Relaxed structures from a DFT study of the gas-phase insertion CuCl + SiCl2 → Cu(SiCl3)

They can include metastable forms and fragments. Learned potentials proposed many of the starting structures.

The reactants' complex (3 Cl, 1 Cu and 1 Si atoms, singlet), relaxed in ωB97X-D3(BJ):
5
pbc="F F F"
Cu 0.348 0.442 1.253
Cl 0.875 1.125 3.165
Cl -1.706 0.416 -1.892
Si -0.2 -0.259 -0.725
Cl 0.682 -1.725 -1.801
